Relaxed structures: P-4m2 InGaP2(100) [zincblende (110)] on Pa-3 PtP2(100)

3 cells of InGaP2(100) on 2 of PtP2(100), with [001] along [010]; the film is strained by +0.1% and −4.4% in the plane and +1.1% along its normal. The learned potential PET-MAD placed the film on the substrate, for up to three pairs of terminations. DFT then relaxed up to 6 Å on each side of the interface, with the rest of the substrate held and the rest of the film rigid, and the same atoms of each slab alone.

The interface (18 Ga, 18 In, 100 P and 32 Pt atoms), relaxed in r2SCAN+rVV10:
168
Lattice="5.7128 0 0 0 11.4257 0 0 0 60.48" pbc="T T F"
P 5.02 0.727 7.511
P 3.548 3.588 7.516
P 5.02 6.44 7.511
P 3.548 9.301 7.516
Pt 2.9 0.003 8.194
Pt 5.668 2.86 8.192
Pt 2.9 5.716 8.194
Pt 5.668 8.573 8.192
P 2.221 2.241 8.614
P 0.633 5.098 8.616
P 2.221 7.954 8.614
P 0.633 10.811 8.616
P 5.078 2.217 10.337
P 3.492 5.073 10.34
P 5.078 7.93 10.337
P 3.492 10.786 10.34
Pt 2.852 2.851 10.949
Pt 2.852 8.563 10.949
Pt 0.004 5.709 10.951
Pt 0.004 11.422 10.951
P 2.219 0.636 11.558
P 0.638 3.492 11.556
P 2.219 6.349 11.558
P 0.638 9.205 11.556
P 5.085 0.628 13.162
P 3.484 3.484 13.162
P 5.085 6.341 13.162
P 3.484 9.197 13.162
Pt 2.856 0 13.79
Pt 0 2.856 13.79
Pt 2.856 5.713 13.79
Pt 0 8.569 13.79
P 2.228 2.228 14.418
P 0.628 5.085 14.418
P 2.228 7.941 14.418
P 0.628 10.798 14.418
P 5.085 2.228 16.018
P 3.484 5.085 16.018
P 5.085 7.941 16.018
P 3.484 10.798 16.018
Pt 0 0 16.646
Pt 2.856 2.856 16.646
Pt 0 5.713 16.646
Pt 2.856 8.569 16.646
P 2.228 0.628 17.274
P 0.628 3.484 17.274
P 2.228 6.341 17.274
P 0.628 9.197 17.274
P 5.085 0.628 18.875
P 3.484 3.484 18.875
P 5.085 6.341 18.875
P 3.484 9.197 18.875
Pt 2.856 0 19.503
Pt 0 2.856 19.503
Pt 2.856 5.713 19.503
Pt 0 8.569 19.503
P 2.228 2.228 20.131
P 0.628 5.085 20.131
P 2.228 7.941 20.131
P 0.628 10.798 20.131
P 5.085 2.228 21.731
P 3.484 5.085 21.731
P 5.085 7.941 21.731
P 3.484 10.798 21.731
Pt 0 0 22.359
Pt 2.856 2.856 22.359
Pt 0 5.713 22.359
Pt 2.856 8.569 22.359
P 2.228 0.628 22.987
P 0.628 3.484 22.987
P 2.228 6.341 22.987
P 0.628 9.197 22.987
P 5.083 0.613 24.584
P 3.495 3.502 24.579
P 5.087 6.345 24.588
P 3.479 9.189 24.607
Pt 5.707 2.847 25.194
Pt 2.855 5.72 25.221
Pt 5.708 8.568 25.209
Pt 2.849 11.412 25.229
P 2.215 2.213 25.781
P 0.632 5.083 25.829
P 0.624 10.778 25.831
P 2.214 7.938 25.883
P 5.038 2.216 27.415
P 3.493 5.094 27.475
P 5.076 7.975 27.465
P 3.459 10.769 27.525
Pt 2.79 2.84 27.96
Pt 5.682 11.397 28.047
Pt 0.002 5.747 28.05
Pt 2.79 8.552 28.148
P 2.089 0.729 28.625
P 0.547 3.532 28.651
P 2.171 6.29 28.739
P 0.589 9.182 28.783
In 5.045 7.07 30.407
In 4.54 3.405 30.514
P 3.35 8.981 30.528
In 4.817 11.02 30.523
P 2.929 1.344 30.573
P 3.012 5.457 30.676
Ga 1.909 9.016 32.424
Ga 1.668 1.45 32.614
P 0.33 3.36 32.568
Ga 1.715 5.264 32.629
P 0.477 7.188 32.613
P 0.488 10.901 32.575
P 3.026 1.426 34.56
In 4.611 3.335 34.612
P 3.032 5.242 34.589
In 4.624 7.173 34.565
P 3.021 9.062 34.552
In 4.648 10.935 34.555
Ga 1.769 1.434 36.582
P 0.422 3.337 36.584
Ga 1.769 5.242 36.582
P 0.422 7.145 36.584
Ga 1.769 9.051 36.582
P 0.422 10.954 36.584
P 3.029 1.446 38.596
In 4.635 3.348 38.598
P 3.029 5.255 38.596
In 4.635 7.157 38.598
P 3.029 9.063 38.596
In 4.635 10.965 38.598
Ga 1.769 1.434 40.609
P 0.422 3.337 40.611
Ga 1.769 5.242 40.609
P 0.422 7.145 40.611
Ga 1.769 9.051 40.609
P 0.422 10.954 40.611
P 3.029 1.446 42.623
In 4.635 3.348 42.625
P 3.029 5.255 42.623
In 4.635 7.157 42.625
P 3.029 9.063 42.623
In 4.635 10.965 42.625
Ga 1.769 1.434 44.637
P 0.422 3.337 44.639
Ga 1.769 5.242 44.637
P 0.422 7.145 44.639
Ga 1.769 9.051 44.637
P 0.422 10.954 44.639
P 3.029 1.446 46.65
In 4.635 3.348 46.652
P 3.029 5.255 46.65
In 4.635 7.157 46.652
P 3.029 9.063 46.65
In 4.635 10.965 46.652
Ga 1.748 1.443 48.622
Ga 1.748 5.252 48.622
Ga 1.748 9.06 48.622
P 0.39 3.347 48.698
P 0.39 7.156 48.698
P 0.39 10.964 48.698
P 3.043 1.443 50.608
P 3.043 5.251 50.608
P 3.043 9.06 50.608
In 4.654 3.347 50.811
In 4.654 7.155 50.811
In 4.654 10.964 50.811
Ga 1.402 1.442 52.246
Ga 1.402 5.25 52.246
Ga 1.402 9.059 52.246
P 0.319 3.345 52.975
P 0.319 7.154 52.975
P 0.319 10.963 52.975

The strained slab of P-4m2 InGaP2(100) [zincblende (110)] alone (18 Ga, 18 In and 36 P atoms), relaxed in r2SCAN+rVV10:
72
Lattice="5.7128 0 0 0 11.4257 0 0 0 35.84" pbc="T T F"
P 2.896 1.361 6.614
P 2.896 5.17 6.614
P 2.896 8.978 6.614
In 4.329 3.265 7.191
In 4.329 7.074 7.191
In 4.329 10.883 7.191
Ga 1.873 1.361 8.751
P 0.506 3.265 8.799
Ga 1.873 5.169 8.751
P 0.506 7.074 8.799
Ga 1.873 8.978 8.75
P 0.506 10.882 8.799
P 3.097 1.362 10.813
In 4.715 3.266 10.838
P 3.097 5.17 10.813
In 4.715 7.075 10.838
P 3.097 8.979 10.813
In 4.715 10.883 10.838
Ga 1.86 1.36 12.835
P 0.512 3.263 12.837
Ga 1.86 5.168 12.835
P 0.512 7.071 12.837
Ga 1.86 8.977 12.835
P 0.512 10.88 12.837
P 3.12 1.372 14.849
P 3.12 5.181 14.849
P 3.12 8.989 14.849
In 4.725 3.274 14.851
In 4.725 7.083 14.851
In 4.725 10.892 14.851
Ga 1.86 1.36 16.863
P 0.512 3.263 16.864
Ga 1.86 5.168 16.863
P 0.512 7.071 16.864
Ga 1.86 8.977 16.863
P 0.512 10.88 16.864
P 3.12 1.372 18.876
In 4.725 3.274 18.878
P 3.12 5.181 18.876
In 4.725 7.083 18.878
P 3.12 8.989 18.876
In 4.725 10.892 18.878
Ga 1.86 1.36 20.89
P 0.512 3.263 20.892
Ga 1.86 5.168 20.89
P 0.512 7.071 20.892
Ga 1.86 8.977 20.89
P 0.512 10.88 20.892
P 3.12 1.372 22.903
In 4.725 3.274 22.905
P 3.12 5.181 22.903
In 4.725 7.083 22.905
P 3.12 8.989 22.903
In 4.725 10.892 22.905
Ga 1.838 1.369 24.875
Ga 1.838 5.178 24.875
Ga 1.838 8.986 24.875
P 0.48 3.273 24.951
P 0.48 7.082 24.951
P 0.48 10.89 24.951
P 3.134 1.369 26.861
P 3.134 5.177 26.861
P 3.134 8.986 26.861
In 4.744 3.273 27.064
In 4.744 7.082 27.064
In 4.744 10.89 27.064
Ga 1.492 1.368 28.499
Ga 1.492 5.176 28.499
Ga 1.492 8.985 28.499
P 0.409 3.272 29.228
P 0.409 7.08 29.228
P 0.409 10.889 29.228

The interface (18 Ga, 18 In, 100 P and 32 Pt atoms), relaxed in r2SCAN+rVV10:
168
Lattice="5.7128 0 0 0 11.4257 0 0 0 60.48" pbc="T T F"
P 5.02 0.727 7.614
P 3.548 3.588 7.619
P 5.02 6.44 7.614
P 3.548 9.301 7.619
Pt 2.9 0.003 8.296
Pt 5.668 2.86 8.294
Pt 2.9 5.716 8.296
Pt 5.668 8.573 8.294
P 2.221 2.241 8.716
P 0.633 5.098 8.718
P 2.221 7.954 8.716
P 0.633 10.811 8.718
P 5.078 2.217 10.44
P 3.492 5.073 10.442
P 5.078 7.93 10.44
P 3.492 10.786 10.442
Pt 2.852 2.851 11.052
Pt 0.004 5.709 11.053
Pt 2.852 8.563 11.052
Pt 0.004 11.422 11.053
P 2.219 0.636 11.66
P 0.638 3.492 11.659
P 2.219 6.349 11.66
P 0.638 9.205 11.659
P 5.085 0.628 13.264
P 3.484 3.484 13.264
P 5.085 6.341 13.264
P 3.484 9.197 13.264
Pt 2.856 0 13.892
Pt 0 2.856 13.892
Pt 2.856 5.713 13.892
Pt 0 8.569 13.892
P 2.228 2.228 14.52
P 0.628 5.085 14.52
P 2.228 7.941 14.52
P 0.628 10.798 14.52
P 5.085 2.228 16.12
P 3.484 5.085 16.12
P 5.085 7.941 16.12
P 3.484 10.798 16.12
Pt 0 0 16.748
Pt 2.856 2.856 16.748
Pt 0 5.713 16.748
Pt 2.856 8.569 16.748
P 2.228 0.628 17.376
P 0.628 3.484 17.376
P 2.228 6.341 17.376
P 0.628 9.197 17.376
P 5.085 0.628 18.977
P 3.484 3.484 18.977
P 5.085 6.341 18.977
P 3.484 9.197 18.977
Pt 2.856 0 19.605
Pt 0 2.856 19.605
Pt 2.856 5.713 19.605
Pt 0 8.569 19.605
P 2.228 2.228 20.233
P 0.628 5.085 20.233
P 2.228 7.941 20.233
P 0.628 10.798 20.233
P 5.085 2.228 21.833
P 3.484 5.085 21.833
P 5.085 7.941 21.833
P 3.484 10.798 21.833
Pt 0 0 22.461
Pt 2.856 2.856 22.461
Pt 0 5.713 22.461
Pt 2.856 8.569 22.461
P 2.228 0.628 23.089
P 0.628 3.484 23.089
P 2.228 6.341 23.089
P 0.628 9.197 23.089
P 5.081 0.637 24.693
P 3.485 3.495 24.699
P 5.085 6.332 24.687
P 3.481 9.192 24.689
Pt 2.86 0 25.325
Pt 5.712 2.86 25.309
Pt 2.851 5.716 25.302
Pt 5.706 8.556 25.322
P 0.631 5.073 25.938
P 2.219 7.937 25.943
P 0.637 10.775 25.913
P 2.226 2.241 25.971
P 3.531 10.772 27.537
P 5.081 2.243 27.557
P 3.423 5.133 27.563
P 5.07 7.903 27.582
Pt 0.056 11.409 28.094
Pt 2.823 2.916 28.201
Pt 5.677 5.681 28.158
Pt 2.828 8.496 28.174
P 2.356 0.677 28.808
P 2.11 6.316 28.836
P 0.641 9.248 28.772
P 0.59 3.459 28.855
P 3.743 0.328 30.543
P 3.395 3.921 30.457
Ga 4.725 5.926 30.46
P 3.505 7.984 30.462
Ga 5.071 2.386 30.749
Ga 5.05 9.681 30.737
In 1.996 4.11 32.526
P 0.335 5.978 32.493
In 2 7.849 32.48
In 2.177 0.291 32.569
P 0.51 2.135 32.732
P 0.527 9.85 32.707
P 3.512 7.879 34.537
P 3.573 0.271 34.63
Ga 4.872 2.195 34.647
P 3.524 4.103 34.553
Ga 4.903 5.995 34.575
Ga 4.884 9.775 34.633
In 2.049 0.276 36.611
P 0.443 2.182 36.609
In 2.049 4.084 36.611
P 0.443 5.991 36.609
In 2.049 7.893 36.611
P 0.443 9.799 36.609
P 3.548 0.264 38.624
Ga 4.896 2.17 38.623
P 3.548 4.072 38.624
Ga 4.896 5.978 38.623
P 3.548 7.881 38.624
Ga 4.896 9.787 38.623
In 2.049 0.276 40.638
P 0.443 2.182 40.636
In 2.049 4.084 40.638
P 0.443 5.991 40.636
In 2.049 7.893 40.638
P 0.443 9.799 40.636
Ga 4.896 2.17 42.65
Ga 4.896 5.978 42.65
Ga 4.896 9.787 42.65
P 3.548 0.264 42.652
P 3.548 4.072 42.652
P 3.548 7.881 42.652
In 2.049 0.276 44.665
P 0.443 2.182 44.663
In 2.049 4.084 44.665
P 0.443 5.991 44.663
In 2.049 7.893 44.665
P 0.443 9.799 44.663
P 3.548 0.264 46.679
Ga 4.896 2.17 46.677
P 3.548 4.072 46.679
Ga 4.896 5.978 46.677
P 3.548 7.881 46.679
Ga 4.896 9.787 46.677
In 2.035 0.268 48.665
P 0.417 2.172 48.7
In 2.035 4.077 48.665
P 0.417 5.981 48.7
In 2.035 7.885 48.665
P 0.417 9.789 48.7
P 3.533 0.265 50.709
P 3.533 4.074 50.709
P 3.533 7.882 50.709
Ga 4.894 2.17 50.756
Ga 4.894 5.978 50.756
Ga 4.894 9.787 50.756
In 1.644 0.265 52.311
In 1.644 4.073 52.311
In 1.644 7.882 52.311
P 0.219 2.169 52.902
P 0.219 5.978 52.902
P 0.219 9.786 52.902

The strained slab of P-4m2 InGaP2(100) [zincblende (110)] alone (18 Ga, 18 In and 36 P atoms), relaxed in r2SCAN+rVV10:
72
Lattice="5.7128 0 0 0 11.4257 0 0 0 35.84" pbc="T T F"
P 3.421 0.268 6.599
P 3.421 4.076 6.599
P 3.422 7.885 6.599
Ga 4.495 2.172 7.35
Ga 4.495 9.79 7.35
Ga 4.495 5.98 7.35
In 2.054 0.269 8.764
In 2.054 4.078 8.764
In 2.054 7.886 8.764
P 0.444 2.173 8.975
P 0.444 5.982 8.975
P 0.444 9.79 8.974
P 3.496 0.269 10.879
P 3.496 4.077 10.879
P 3.496 7.886 10.879
Ga 4.857 2.173 10.961
Ga 4.857 5.981 10.961
Ga 4.858 9.79 10.961
In 2.029 0.269 12.936
P 0.424 2.176 12.934
In 2.029 4.078 12.936
P 0.424 5.984 12.934
In 2.029 7.886 12.936
P 0.424 9.793 12.934
P 3.529 0.258 14.95
Ga 4.876 2.163 14.948
P 3.529 4.066 14.95
Ga 4.876 5.972 14.948
P 3.529 7.875 14.95
Ga 4.876 9.78 14.948
In 2.029 0.269 16.963
P 0.424 2.176 16.961
In 2.029 4.078 16.963
P 0.424 5.984 16.961
In 2.029 7.886 16.963
P 0.424 9.793 16.961
P 3.529 0.258 18.977
Ga 4.876 2.163 18.975
P 3.529 4.066 18.977
Ga 4.876 5.972 18.975
P 3.529 7.875 18.977
Ga 4.876 9.78 18.975
In 2.029 0.269 20.99
P 0.424 2.176 20.988
In 2.029 4.078 20.99
P 0.424 5.984 20.988
In 2.029 7.886 20.99
P 0.424 9.793 20.988
P 3.529 0.258 23.004
Ga 4.876 2.163 23.002
P 3.529 4.066 23.004
Ga 4.876 5.972 23.002
P 3.529 7.875 23.004
Ga 4.876 9.78 23.002
In 2.016 0.262 24.99
P 0.397 2.166 25.025
In 2.016 4.07 24.99
P 0.397 5.974 25.025
In 2.016 7.879 24.99
P 0.397 9.783 25.025
P 3.514 0.259 27.034
P 3.514 4.067 27.034
P 3.514 7.876 27.034
Ga 4.874 2.164 27.081
Ga 4.874 5.972 27.081
Ga 4.874 9.781 27.081
In 1.625 0.259 28.636
In 1.625 4.067 28.636
In 1.625 7.876 28.636
P 0.2 2.163 29.227
P 0.2 5.971 29.227
P 0.2 9.78 29.227
